Relaxed surfaces of Sr4As3 (Pbam)

Miller indices refer to the conventional cell with roughly a = 12.2 Å, b = 12.8 Å, c = 11.0 Å. A slab's termination, or an adsorbate's site, needn't be the most stable one. Unless it was free, the lattice is the bulk crystal's, which may come from another functional.

A (231) slab (96 As and 128 Sr atoms), relaxed in r2SCAN+rVV10 with the first 94 atoms held:
224
Lattice="20.7511 0 0 -4.4395 24.6576 0 0 0 29.1457" pbc="T T F"
As 2.383 2.522 11.919
Sr 15.134 7.836 12.112
Sr 5.216 1.195 12.224
Sr 0.724 8.219 12.188
Sr 18.112 10.439 12.159
As 3.643 23.949 12.233
Sr 6.986 12.344 12.296
Sr -2.651 17.191 12.3
Sr 0.737 21.978 12.331
As 14.928 17.58 12.42
Sr 4.724 17.7 12.403
Sr 13.978 23.852 12.415
As -0.825 5.454 12.526
Sr 3.222 13.564 12.509
Sr -2.737 24.055 12.484
As 16.815 1.726 12.609
Sr 14.121 3.156 12.631
As 10.747 17.917 12.713
Sr 8.141 3.554 12.817
Sr 9.616 9.374 13.008
As 2.571 19.668 13.111
Sr 3.636 9.772 13.194
As 0.942 11.202 13.216
As 18.582 7.474 13.298
Sr 16.055 13.531 13.341
Sr 10.096 24.022 13.315
Sr -0.66 13.733 13.41
Sr 8.593 19.885 13.421
As -1.611 20.006 13.405
Sr 10.771 0.584 13.529
Sr 12.58 15.607 13.494
Sr 15.968 20.395 13.525
Sr 17.033 4.709 13.637
Sr 12.54 11.733 13.601
As 9.674 13.636 13.592
Sr -0.355 2.489 13.666
Sr 2.623 5.093 13.713
As 15.374 10.406 13.906
Sr 6.084 6.646 13.998
Sr 0.628 17.462 13.999
Sr 4.834 21.536 13.961
As 9.333 6.321 14.078
As 5.392 3.653 14.199
As 14.108 5.794 14.163
As 6.66 9.799 14.187
As 12.284 21.989 14.342
As 7.672 22.539 14.48
As -0.136 23.737 14.666
As 16.003 24.287 14.804
As 6.584 17.965 14.947
As 5.316 11.819 14.959
As -2.133 15.824 14.982
Sr 11.347 4.156 15.147
Sr 5.891 14.972 15.148
As 2.643 15.297 15.068
Sr 7.142 0.082 15.185
As 17.352 11.212 15.24
Sr 9.352 16.526 15.433
Sr -0.565 9.885 15.545
Sr 15.694 16.909 15.509
Sr 12.33 19.129 15.48
Sr 16.758 1.223 15.621
As 2.301 7.982 15.554
Sr 1.205 21.034 15.617
As 13.586 1.612 15.741
Sr 3.382 1.733 15.724
Sr -0.605 6.011 15.652
Sr 12.636 7.885 15.736
Sr 16.672 8.088 15.805
As 14.144 14.144 15.847
Sr -2.56 22.254 15.83
As 11.033 10.416 15.93
As 9.405 1.95 16.034
Sr 8.339 11.846 15.952
Sr 2.359 12.244 16.137
Sr 3.834 18.064 16.329
As 1.229 3.701 16.432
Sr -2.145 18.462 16.515
As 15.912 19.892 16.537
Sr 8.754 8.054 16.636
As 12.801 16.164 16.619
Sr 7.251 3.918 16.742
As 17.798 4.038 16.726
Sr 10.273 22.221 16.662
Sr 14.309 22.423 16.731
Sr 14.626 4.427 16.846
Sr 4.989 9.275 16.85
Sr 6.799 24.298 16.815
Sr 6.759 20.423 16.922
As 3.893 22.327 16.913
Sr 14.615 11.179 16.987
Sr 11.251 13.399 16.958
Sr 17.593 13.783 17.034
As 9.593 19.096 17.227
As 3.294 5.037 8.116
As 11.414 6.071 8.407
Sr 18.402 10.774 8.421
Sr 12.713 22.059 8.441
As 18.064 0.355 8.554
Sr 14.224 7.271 8.588
As 3.376 17.769 8.601
As 9.65 22.512 8.569
Sr 2.813 8.007 8.743
As 12.635 18.996 8.687
Sr 3.354 2.065 8.872
Sr 6.817 13.135 8.946
Sr 6.359 17.21 8.903
Sr 16.344 24.015 8.85
As 9.008 15.398 9.026
Sr 2.054 24.061 8.995
Sr 13.053 3.691 9.079
Sr 8.736 4.953 9.154
Sr 10.395 8.796 9.245
Sr -1.179 15.09 9.228
As 0.555 21.486 9.248
As -2.568 17.639 9.294
As -0.161 8.937 9.355
Sr 3.209 15.019 9.411
Sr 9.677 19.537 9.422
As 16.368 9.123 9.519
Sr 15.439 19.067 9.477
Sr 15.352 0.378 9.749
As 6.82 2.514 9.749
Sr 9.61 1.298 9.858
Sr 11.785 16.481 9.943
Sr 0.733 18.353 9.983
As -0.803 23.572 9.975
Sr 18.14 2.841 10.15
Sr 1.157 4.854 10.131
Sr 18.252 6.913 10.083
As 8.464 10.828 10.098
Sr 15.672 15.501 10.072
Sr 3.835 20.328 10.07
As 4.677 23.153 10.11
As 4.161 11.423 10.159
As 15.566 5.046 10.282
Sr 1.126 11.559 10.256
Sr -2.198 20.681 10.328
As 0.406 1.832 10.547
Sr 14.627 11.282 10.455
Sr 10.47 13.052 10.548
Sr 4.993 4.789 10.625
As 17.767 13.096 10.649
Sr 6.165 9.018 10.712
As 15.674 21.786 10.753
Sr 7.542 22.471 10.753
As 12.491 1.182 10.889
As 6.833 19.425 10.911
As 10.639 22.198 10.896
As 13.401 13.846 11.177
As 5.619 14.986 11.338
As 0.896 15.41 11.387
As 12.419 9.285 11.466
As 3.656 7.215 11.634
As 11.145 3.178 11.736
As 8.348 6.665 11.712
Sr 11.651 6.241 11.78
Sr 12.683 20.027 11.751
Sr 8.342 16.241 11.887
Sr 3.633 5.378 17.259
Sr 20.044 1.591 17.395
As 3.627 14.954 17.434
Sr 0.324 15.377 17.366
As 0.831 18.44 17.41
As 8.319 14.403 17.511
As -0.443 12.333 17.679
As 11.079 6.208 17.759
As 6.356 6.632 17.808
As 19.326 7.772 17.969
As 5.142 2.194 18.235
As -3.103 24.078 18.249
As -0.515 20.436 18.257
Sr 5.811 12.6 18.434
Sr -0.006 23.805 18.393
As 12.613 24.49 18.392
As 14.96 8.522 18.496
Sr 6.983 16.829 18.52
Sr 1.505 8.566 18.598
As 11.57 19.786 18.599
Sr 18.1 10.336 18.69
Sr 14.173 0.937 18.818
Sr 10.85 10.06 18.89
As 17.16 16.572 18.864
As 7.814 10.195 18.986
As 3.511 10.791 19.047
Sr 10.818 16.764 19.015
Sr 14.587 18.777 18.996
As 2.859 23.123 19.036
Sr 8.14 1.29 19.076
Sr 17.055 6.118 19.073
Sr 14.475 14.705 19.063
Sr 11.242 3.265 19.163
Sr 0.191 5.137 19.203
As 8.339 22.703 19.17
Sr 2.366 20.32 19.288
As 5.155 19.104 19.397
Sr -3.377 21.241 19.397
As 16.359 12.496 19.627
Sr 2.299 2.081 19.724
Sr 17.287 2.551 19.669
Sr 8.767 6.599 19.735
As 12.136 12.681 19.791
As 11.42 0.132 19.898
As 14.543 3.979 19.852
Sr 13.155 6.529 19.917
Sr 1.58 12.822 19.9
Sr 3.239 16.665 19.992
As 2.967 6.221 20.12
Sr -1.077 17.927 20.067
Sr 5.617 4.408 20.243
Sr 5.158 8.483 20.2
Sr 5.481 22.215 20.15
Sr 8.621 19.553 20.273
Sr 11.943 22.261 20.295
Sr 9.163 13.611 20.403
As 20.092 2.623 20.458
As 8.599 3.849 20.545
Sr -2.248 14.347 20.558
As 14.663 21.263 20.592
As -2.114 23.764 20.576
Sr 14.325 10.844 20.725
As 0.562 15.547 20.739
Sr 15.574 24.216 20.705
As 8.682 16.581 21.03

A (021) slab (48 As and 64 Sr atoms), relaxed in r2SCAN+rVV10:
112
Lattice="12.1581 0 0 0 25.3516 0 0 0 25.9343" pbc="T T F"
Sr 4.713 5.162 7.951
Sr 1.366 17.838 7.951
As 4.326 2.319 8.207
Sr 3.709 8.991 8.243
As 1.753 14.994 8.207
Sr 2.37 21.666 8.243
Sr 1.169 1.904 8.491
As 5.252 11.568 8.528
Sr 4.91 14.58 8.491
As 0.827 24.244 8.528
As 2.053 6.217 8.723
As 10.985 11.226 8.66
As 4.026 18.893 8.723
As 7.252 23.902 8.66
Sr 7.371 1.636 8.926
Sr 10.867 14.311 8.926
Sr 8.062 10.399 9.138
Sr 10.175 23.074 9.138
Sr 0.033 8.433 9.212
Sr 6.046 21.109 9.212
Sr 8.947 5.943 9.441
Sr 1.913 12.281 9.36
Sr 9.29 18.619 9.441
Sr 4.166 24.957 9.36
As 6.212 7.677 9.522
As 12.026 20.353 9.522
As 10.07 3.18 9.633
As 8.167 15.855 9.633
As 6.201 5.453 10.775
As 12.037 18.129 10.775
Sr 0.266 4.82 10.896
Sr 5.813 17.496 10.896
As 2.1 9.775 10.991
As 3.979 22.451 10.991
Sr 4.102 3.069 11.251
Sr 3.567 7.037 11.315
Sr 1.977 15.745 11.251
Sr 2.512 19.713 11.315
Sr 4.986 10.679 11.488
Sr 1.093 23.355 11.488
Sr 10.818 0.986 11.581
As 1.783 1.083 11.565
Sr 11.1 10.692 11.643
Sr 7.42 13.662 11.581
As 4.296 13.759 11.565
Sr 7.137 23.368 11.643
As 10.592 7.339 11.727
As 7.645 20.014 11.727
As 6.461 1.027 11.966
As 11.776 13.703 11.966
Sr 7.41 7.828 12.424
Sr 10.827 20.504 12.424
Sr 8.23 3.684 12.479
As 8.102 10.839 12.482
Sr 10.007 16.36 12.479
As 10.135 23.515 12.482
As 2.023 5.217 13.452
Sr 1.331 8.228 13.511
Sr 2.151 12.372 13.456
As 4.056 17.892 13.452
Sr 4.748 20.904 13.511
Sr 3.928 25.047 13.456
As 5.697 2.353 13.969
As 0.382 15.028 13.969
As 4.513 8.717 14.208
As 1.566 21.393 14.208
Sr 5.021 5.363 14.291
Sr 1.058 18.039 14.291
As 10.375 2.297 14.37
Sr 1.341 2.394 14.353
Sr 11.065 5.377 14.447
As 7.862 14.973 14.37
Sr 4.739 15.07 14.353
Sr 7.172 18.052 14.447
Sr 9.646 9.019 14.619
Sr 8.591 21.695 14.619
Sr 8.056 0.311 14.684
Sr 10.181 12.987 14.684
As 8.179 6.281 14.943
As 10.058 18.957 14.943
Sr 6.345 11.236 15.038
Sr 11.892 23.911 15.038
As 0.122 10.602 15.159
As 5.958 23.278 15.159
As 2.088 0.2 16.302
As 3.991 12.876 16.302
As 0.133 8.379 16.412
As 5.947 21.055 16.412
Sr 2.868 10.113 16.494
Sr 3.211 22.789 16.494
Sr 7.992 3.775 16.574
Sr 10.245 16.451 16.574
Sr 6.112 7.622 16.722
Sr 12.125 20.298 16.722
Sr 1.983 5.657 16.796
Sr 4.096 18.333 16.796
Sr 4.788 1.744 17.009
Sr 1.292 14.42 17.009
As 8.132 9.839 17.212
As 10.105 22.515 17.212
As 4.906 4.829 17.274
As 1.173 17.505 17.274
Sr 10.989 1.476 17.443
As 11.331 4.488 17.407
Sr 7.248 14.152 17.443
As 6.906 17.164 17.407
As 7.832 1.061 17.727
Sr 9.788 7.065 17.691
As 10.405 13.737 17.727
Sr 8.449 19.741 17.691
Sr 10.792 10.893 17.984
Sr 7.445 23.569 17.984

A (021) slab (72 As and 96 Sr atoms), relaxed in r2SCAN+rVV10:
168
Lattice="12.1581 0 0 0 25.3516 0 0 0 31.4472" pbc="T T F"
Sr 4.721 5.138 7.992
Sr 1.358 17.814 7.992
As 4.369 2.294 8.229
Sr 3.675 8.891 8.181
As 1.71 14.969 8.229
Sr 2.405 21.566 8.181
As 5.156 11.495 8.357
As 0.923 24.171 8.357
Sr 1.187 1.849 8.546
Sr 4.892 14.525 8.546
As 10.934 11.165 8.615
As 7.303 23.841 8.615
As 2.042 6.163 8.764
As 4.037 18.839 8.764
Sr 7.424 1.601 8.959
Sr 7.992 10.405 9.043
Sr 10.813 14.277 8.959
Sr 10.245 23.081 9.043
Sr 1.856 12.181 9.134
Sr 4.223 24.857 9.134
Sr 12.146 8.369 9.22
Sr 6.091 21.045 9.22
Sr 8.942 5.902 9.45
As 6.201 7.656 9.531
Sr 9.295 18.578 9.45
As 12.036 20.332 9.531
As 10.108 3.156 9.606
As 8.13 15.832 9.606
As 6.205 5.447 10.823
As 12.032 18.122 10.823
As 2.037 9.797 10.936
As 4.042 22.473 10.936
Sr 0.266 4.765 10.991
Sr 5.813 17.441 10.991
Sr 4.173 3.003 11.244
Sr 1.906 15.678 11.244
Sr 3.567 7.065 11.348
Sr 4.945 10.685 11.313
Sr 2.512 19.741 11.348
Sr 1.134 23.361 11.313
Sr 10.85 1.032 11.621
Sr 10.994 10.68 11.635
Sr 7.388 13.708 11.621
Sr 7.244 23.356 11.635
As 1.792 1.087 11.67
As 4.287 13.763 11.67
As 10.566 7.296 11.758
As 7.671 19.972 11.758
As 6.604 1.029 11.995
As 11.633 13.705 11.995
Sr 7.453 7.825 12.433
As 8.039 10.846 12.449
Sr 10.784 20.5 12.433
As 10.198 23.521 12.449
Sr 8.288 3.742 12.567
Sr 9.949 16.417 12.567
Sr 2.082 12.316 13.293
Sr 3.997 24.992 13.293
Sr 1.192 8.293 13.434
Sr 4.887 20.969 13.434
As 2.037 5.365 13.466
As 4.042 18.041 13.466
As 5.738 2.281 14.005
As 0.341 14.957 14.005
As 4.414 8.722 14.165
As 1.665 21.397 14.165
As 10.561 2.428 14.328
Sr 5.039 5.317 14.31
As 7.677 15.104 14.328
Sr 1.04 17.992 14.31
Sr 1.627 2.598 14.509
Sr 4.452 15.274 14.509
Sr 11.069 5.485 14.565
Sr 7.168 18.161 14.565
Sr 8.267 0.413 14.696
Sr 6.067 11.389 14.739
Sr 9.97 13.088 14.696
Sr 0.012 24.065 14.739
Sr 9.407 9.176 14.901
Sr 8.83 21.852 14.901
As 8.14 6.325 15.062
As 12.148 10.73 15.084
As 10.097 19.001 15.062
As 6.089 23.406 15.084
As 2.061 0.266 16.385
As 0.01 8.537 16.363
As 4.018 12.942 16.385
As 6.069 21.213 16.363
Sr 2.751 10.091 16.547
Sr 3.328 22.766 16.547
Sr 6.091 7.878 16.708
Sr 12.146 20.554 16.708
Sr 2.188 6.179 16.751
Sr 3.891 18.854 16.751
Sr 4.99 1.106 16.882
Sr 7.706 3.993 16.938
Sr 1.089 13.782 16.882
Sr 10.531 16.669 16.938
Sr 11.118 1.275 17.137
As 4.482 4.163 17.119
Sr 7.119 13.95 17.137
As 1.597 16.839 17.119
As 7.744 10.545 17.282
As 10.493 23.221 17.282
As 11.817 4.31 17.443
As 6.42 16.986 17.443
As 8.116 1.226 17.981
Sr 10.966 10.973 18.013
As 10.121 13.901 17.981
Sr 7.271 23.649 18.013
Sr 10.076 6.95 18.154
Sr 8.161 19.626 18.154
Sr 2.209 2.849 18.88
Sr 3.87 15.525 18.88
As 4.119 8.421 18.998
Sr 4.705 11.442 19.015
As 1.96 21.097 18.998
Sr 1.374 24.118 19.015
As 0.525 5.562 19.452
As 5.554 18.238 19.452
As 1.592 11.971 19.69
As 4.487 24.647 19.69
As 7.871 5.504 19.777
Sr 4.771 5.559 19.826
Sr 1.165 8.587 19.812
Sr 1.308 18.235 19.826
As 10.366 18.18 19.777
Sr 4.914 21.263 19.812
Sr 7.213 8.582 20.134
Sr 8.592 12.202 20.1
Sr 11.024 21.258 20.134
Sr 9.646 24.878 20.1
Sr 10.252 3.588 20.204
Sr 7.985 16.264 20.204
Sr 6.345 1.826 20.456
As 10.121 9.47 20.511
Sr 11.892 14.502 20.456
As 8.116 22.146 20.511
As 0.126 1.144 20.624
As 5.953 13.82 20.624
As 4.029 3.435 21.841
As 2.051 16.111 21.841
As 5.957 11.61 21.916
As 0.122 24.286 21.916
Sr 2.863 0.689 21.997
Sr 3.216 13.364 21.997
Sr 0.012 10.898 22.227
Sr 6.067 23.573 22.227
Sr 10.302 7.086 22.313
Sr 7.935 19.762 22.313
Sr 4.166 8.862 22.404
Sr 1.913 21.537 22.404
Sr 1.345 4.99 22.489
Sr 4.734 17.665 22.489
As 8.121 0.428 22.683
As 10.116 13.104 22.683
As 1.224 8.102 22.832
As 4.855 20.778 22.832
Sr 7.266 4.742 22.901
Sr 10.971 17.418 22.901
As 7.002 7.772 23.09
As 11.235 20.447 23.09
As 10.448 4.297 23.218
As 7.789 16.973 23.218
Sr 8.484 10.376 23.266
Sr 9.754 23.052 23.266
Sr 10.8 1.453 23.456
Sr 7.437 14.128 23.456

A (113) slab (96 As and 128 Sr atoms), relaxed in r2SCAN+rVV10 with the first 88 atoms held:
224
Lattice="17.6248 0 0 7.5362 28.588 0 0 0 28.9135" pbc="T T F"
As 17.288 16.454 11.929
As 8.959 1.91 12.033
As 22.584 23.789 12.04
Sr 13.428 21.198 12.071
As 10.965 23.555 12.137
Sr 20.013 22.121 12.238
Sr 16.046 1.335 12.271
As 17.353 7.944 12.306
Sr 15.085 10.49 12.293
Sr 1.85 0.979 12.419
Sr 5.847 20.114 12.52
Sr 7.962 23.881 12.592
Sr 16.774 23.881 12.592
Sr 7.168 8.276 12.662
Sr 14.922 14.504 12.738
As 10.576 14.605 12.696
As 6.198 14.246 12.845
Sr 19.477 14.346 12.803
Sr 8.812 4.97 12.949
Sr 17.625 4.97 12.949
Sr 9.606 20.575 12.879
Sr 10.927 8.737 13.021
Sr 14.924 27.872 13.122
Sr 19.314 18.36 13.248
As 17.045 20.907 13.235
Sr 14.386 6.73 13.303
Sr 18.353 27.515 13.27
As 5.809 5.296 13.404
As 11.815 5.062 13.501
Sr 3.346 7.653 13.47
As 7.815 26.941 13.508
Sr 8.582 12.328 13.641
As 17.111 12.397 13.612
Sr 11.733 17.277 13.697
Sr 15.555 18.289 13.827
Sr 10.979 26.249 13.795
Sr 22.018 26.206 13.813
As 4.619 0.619 13.946
As 13.431 0.619 13.946
As 12.471 11.413 14.02
As 3.029 10.803 14.273
As 8.116 18.306 14.314
Sr 3.239 3.977 14.445
As 14.294 24.679 14.446
Sr 5.148 16.743 14.469
As 19.254 24.629 14.467
As 17.896 2.414 14.599
As 5.358 9.918 14.64
As 13.541 9.307 14.893
As 12.581 20.101 14.967
As 21.393 20.101 14.967
Sr 10.457 2.432 15.086
Sr 11.53 23.102 15.1
Sr 22.569 23.06 15.118
Sr 14.279 3.444 15.216
As 8.901 8.323 15.302
Sr 17.43 8.393 15.273
Sr 5.041 13.067 15.443
As 14.196 15.658 15.413
As 8.108 22.367 15.405
As 20.202 15.424 15.51
Sr 11.626 13.99 15.61
Sr 15.196 21.793 15.644
Sr 6.698 2.36 15.666
As 16.503 28.401 15.678
Sr 18.625 21.437 15.791
Sr 15.085 11.983 15.893
Sr 16.406 0.145 16.034
Sr 8.387 15.75 15.964
Sr 17.199 15.75 15.964
Sr 6.535 6.374 16.11
As 2.189 6.474 16.069
As 15.436 6.115 16.217
Sr 11.09 6.216 16.176
Sr 18.844 12.444 16.251
Sr 7.962 25.428 16.322
Sr 16.774 25.428 16.322
Sr 2.54 0.606 16.393
Sr 6.537 19.741 16.495
Sr 10.927 10.23 16.62
As 8.658 12.776 16.608
Sr 9.966 19.385 16.642
Sr 13.535 27.188 16.676
As 22.584 25.753 16.776
Sr 20.12 28.111 16.843
As 17.053 18.81 16.881
As 10.965 25.519 16.873
As 8.724 4.267 16.984
Sr 19.358 20.333 7.614
As 17.048 18.45 7.868
As 4.072 7.968 8.24
As 13.089 8.009 8.249
Sr 14.291 10.81 8.222
Sr 20.153 10.634 8.258
As 12.114 13.172 8.417
Sr 14.054 19.699 8.377
Sr 9.423 18.494 8.492
Sr 16.604 24.232 8.505
As 21.107 27.236 8.546
Sr 3.538 1.109 8.694
Sr 14.439 1.579 8.714
As 11.694 2.911 8.713
As 12.332 26.87 8.687
As 5.999 2.855 8.754
As 7.74 16.064 8.771
Sr 5.798 18.443 9.019
Sr 6.801 8.901 9.058
Sr 10.396 8.968 9.101
As 17.251 10.093 9.079
As 7.881 24.362 9.081
Sr 8.834 3.744 9.186
Sr 10.975 0.024 9.298
As 19.014 22.645 9.349
Sr 7.156 0.03 9.353
Sr 17.875 3.505 9.431
Sr 15.576 16.382 9.386
Sr 10.138 22.533 9.429
Sr 23.233 22.579 9.397
As 14.554 22.342 9.525
Sr 8.999 13.486 9.637
Sr 19.267 16.882 9.615
As 0.31 0.632 9.665
Sr 15.668 7.432 9.754
As 14.16 13.484 9.891
Sr 12.245 5.596 10.023
Sr 19.307 7.181 9.99
Sr 17.259 12.987 9.952
As 20.308 13.122 10.03
Sr 5.185 5.532 10.056
Sr 5.168 14.854 10.089
Sr 11.877 15.774 10.143
Sr 9.679 26.447 10.074
Sr 23.693 26.567 10.084
As 7.822 20.354 10.165
As 8.693 6.719 10.293
Sr 16.99 20.404 10.332
As 20.815 19.56 10.371
Sr 19.999 25.264 10.497
As 4.152 8.866 10.616
As 13.031 8.878 10.639
As 11.524 18.947 10.566
As 16.673 26.373 10.682
As 15.25 4.316 10.936
As 8.545 10.75 10.915
Sr 13.446 24.983 10.864
As 21.061 28.144 11.035
As 13.789 18.049 11.126
As 12.23 27.946 11.122
Sr 11.718 12.004 11.229
As 2.485 4.417 11.264
As 21.821 17.43 11.397
Sr 5.757 2.487 11.792
Sr 12.197 2.485 11.753
Sr 18.895 10.493 11.828
Sr 5.034 11.546 11.868
Sr 8.135 16.564 11.883
Sr 17.877 4.156 17.03
Sr 3.353 9.174 17.046
Sr 7.117 10.227 17.085
Sr 20.255 18.234 17.122
Sr 13.814 18.235 17.161
As 4.191 3.29 17.516
As 5.902 16.304 17.649
Sr 14.294 8.717 17.685
As 12.223 2.671 17.787
As 21.318 21.362 17.791
As 12.487 21.164 17.879
As 17.467 9.971 17.999
As 10.762 16.404 17.977
Sr 20.102 24.326 18.05
As 16.875 22.935 18.232
As 14.488 1.773 18.348
As 12.98 11.842 18.275
As 4.235 11.854 18.298
Sr 13.549 24.044 18.416
As 5.197 1.16 18.542
Sr 9.022 0.317 18.582
As 17.319 14.002 18.62
As 0.565 0.366 18.749
Sr 14.135 4.946 18.771
Sr 3.219 5.866 18.824
Sr 9.855 22.741 18.83
Sr 6.244 22.862 18.84
As 5.704 7.598 18.883
Sr 6.705 13.54 18.924
Sr 13.767 15.125 18.89
Sr 20.827 15.188 18.857
As 11.852 7.236 19.023
Sr 8.753 7.734 18.961
Sr 10.344 13.288 19.159
As 8.077 20.089 19.249
Sr 6.745 3.838 19.299
Sr 17.012 7.235 19.276
As 18.994 26.966 19.388
Sr 10.436 4.339 19.528
Sr 8.137 17.215 19.483
Sr 10.315 26.729 19.516
Sr 23.41 26.775 19.485
Sr 15.037 20.696 19.616
Sr 18.856 20.69 19.561
As 14.534 26.663 19.565
Sr 17.178 16.977 19.728
As 8.761 10.627 19.835
Sr 15.615 11.752 19.812
As 8.042 24.946 19.833
Sr 2.589 2.277 19.894
Sr 19.211 11.82 19.856
As 18.272 4.656 20.142
As 14.318 17.809 20.2
As 20.013 17.865 20.159
Sr 11.573 19.141 20.2
Sr 22.474 19.612 20.22
As 21.217 22.438 20.226
Sr 16.589 2.226 20.421
As 12.441 22.072 20.367
Sr 16.944 25.077 20.409
Sr 11.958 1.022 20.536
As 13.898 7.549 20.497
Sr 11.721 9.91 20.692
Sr 5.859 10.086 20.655
As 12.923 12.711 20.664
As 4.315 12.753 20.673
As 8.963 2.271 21.045
Sr 6.654 0.387 21.3

A (211) slab (72 As and 96 Sr atoms), relaxed in r2SCAN+rVV10 with the first 64 atoms held:
168
Lattice="16.8163 0 0 2.5477 20.5941 0 0 0 29.8267" pbc="T T F"
Sr 10.332 16.309 11.948
Sr 6.739 6.085 12.001
As 8.765 20.315 12.069
Sr 6.634 17.87 12.313
Sr 15.277 8.963 12.607
Sr 12.625 0.153 12.919
As 13.147 6.518 12.851
Sr 16.794 1.33 13.022
As 8.853 3.899 13.03
As 1.093 7.261 13.036
Sr 11.58 10.523 12.972
Sr 14.501 16.764 13.038
As 17.988 11.464 13.127
As 11.846 13.764 13.28
Sr 14.838 12.81 13.449
Sr 18.049 14.653 13.365
Sr 5.433 2.706 13.589
Sr 4.2 8.472 13.747
As 5.934 11.866 13.779
As 12.184 18.534 13.751
Sr 15.838 5.237 14.009
Sr 9.997 7.232 14.036
As 16.898 18.508 14.139
Sr 3.14 17.721 14.177
Sr 8.928 0.975 14.295
As 8.218 15.991 14.343
As 2.375 2.907 14.35
As 14.477 2.545 14.493
Sr 11.683 3.771 14.479
Sr 9.041 12.91 14.718
As 5.224 5.587 14.83
Sr 5.387 14.649 14.904
Sr 9.39 18.892 14.922
As 7.005 7.36 14.996
Sr 3.188 0.037 15.109
Sr 17.363 9.176 15.347
As 14.569 10.401 15.333
As 9.855 10.039 15.476
Sr 3.302 11.972 15.531
As 6.56 17.55 15.484
Sr 11.638 15.819 15.65
As 14.696 15.033 15.688
Sr 2.233 5.715 15.79
Sr 13.208 7.71 15.818
As 6.296 1.081 16.048
Sr 8.029 4.475 16.08
As 2.594 15.006 16.076
Sr 6.797 10.241 16.237
Sr 14.208 0.136 16.378
Sr 13.545 18.888 16.462
As 2.931 19.777 16.547
As 11.058 1.482 16.699
As 11.137 5.686 16.79
As 3.377 9.048 16.796
Sr 12.252 11.616 16.805
Sr 17.093 16.777 16.788
Sr 0.65 2.423 16.854
Sr 16.421 12.794 16.908
As 15.899 6.429 16.976
Sr 13.769 3.984 17.22
Sr 8.143 15.671 17.513
Sr 5.491 6.861 17.825
As 6.012 13.226 17.758
Sr 4.445 17.232 17.879
Sr 6.042 2.248 7.502
As 3.391 0.481 8.015
As 8.426 0.589 8.229
Sr 2.185 3.428 8.164
Sr 4.855 10.481 8.176
As 1.766 6.437 8.322
As 18.626 17.833 8.286
Sr 4.577 6.428 8.598
Sr 5.309 14.269 8.581
Sr 9.537 14.762 8.616
As 2.76 12.342 8.745
Sr 15.182 17.023 8.652
Sr 11.488 1.691 8.751
As 12.699 4.818 8.761
Sr 16.755 0.35 8.851
Sr 7.769 8.128 8.909
As 7.525 11.905 8.943
Sr 8.61 19.277 8.863
As 7.182 4.883 9.046
Sr 15.75 5.78 8.959
Sr 4.712 18.187 9.144
As 11.978 16.486 9.339
Sr 10.468 10.924 9.439
As 15.41 9.195 9.495
Sr 1.875 15.159 9.559
As 7.368 16.462 9.59
Sr 12.749 7.649 10.042
Sr 16.72 11.961 10.073
As 14.922 19.532 10.175
As 14.123 0.683 10.312
As 5.111 3.93 10.267
As 17.006 3.141 10.421
Sr 1.717 8.724 10.353
Sr 13.094 13.911 10.391
Sr 10.271 5.131 10.481
As 13.664 10.782 10.502
As 5.148 8.621 10.646
Sr 11.98 19.384 10.629
Sr 7.685 2.117 10.665
Sr 3.419 1.116 10.962
As 9.801 8.325 10.99
As 15.956 14.891 10.955
Sr 17.793 18.497 11.162
Sr 13.864 3.548 11.308
Sr 3.769 12.093 11.625
As 10.051 13.052 11.604
Sr 2.352 4.951 11.686
Sr 7.038 14.092 11.663
As 4.087 15.289 11.846
As 10.521 2.35 11.917
As 4.072 19.56 11.899
Sr 7.573 10.216 11.984
Sr 4.657 2.731 17.843
As 1.708 10.596 17.91
As 10.706 13.98 17.928
As 10.69 18.251 17.98
Sr 9.878 7.995 18.14
Sr 8.461 0.854 18.201
Sr 7.739 19.449 18.163
As 4.726 20.489 18.223
Sr 15.182 9.398 18.519
Sr 13.801 15.043 18.665
As 2.429 4.621 18.837
Sr 8.811 11.831 18.864
As 15.638 18.65 18.872
As 7.082 4.325 19.181
Sr 4.545 10.83 19.162
Sr 2.798 14.157 19.198
As 15.382 2.164 19.325
Sr 1.959 7.816 19.345
As 12.04 9.806 19.406
Sr 18.5 19.63 19.436
Sr 10.513 4.223 19.473
As 14.923 12.264 19.514
As 7.119 9.017 19.56
As 16.671 14.009 19.651
Sr 12.326 0.986 19.754
Sr 16.297 5.298 19.785
As 7.409 17.079 20.237
As 13.636 3.751 20.332
Sr 12.903 18.381 20.267
Sr 1.761 2.023 20.388
As 2.799 17.055 20.487
Sr 10.065 15.353 20.683
As 5.047 8.064 20.78
As 4.705 1.042 20.884
Sr 4.461 4.818 20.918
Sr 13.296 7.167 20.867
Sr 12.291 12.596 20.976
Sr 6.167 14.264 20.964
As 9.47 0.604 21.082
As 16.347 8.129 21.066
Sr 17.558 11.255 21.076
Sr 7.653 6.519 21.229
Sr 16.412 16.518 21.175
Sr 5.24 18.779 21.21
Sr 9.469 19.272 21.245
As 10.463 6.51 21.505
As 12.968 15.708 21.541
As 3.804 12.358 21.597
Sr 7.375 2.466 21.651
Sr 10.045 9.519 21.663
As 8.838 12.466 21.812
Sr 6.187 10.698 22.325
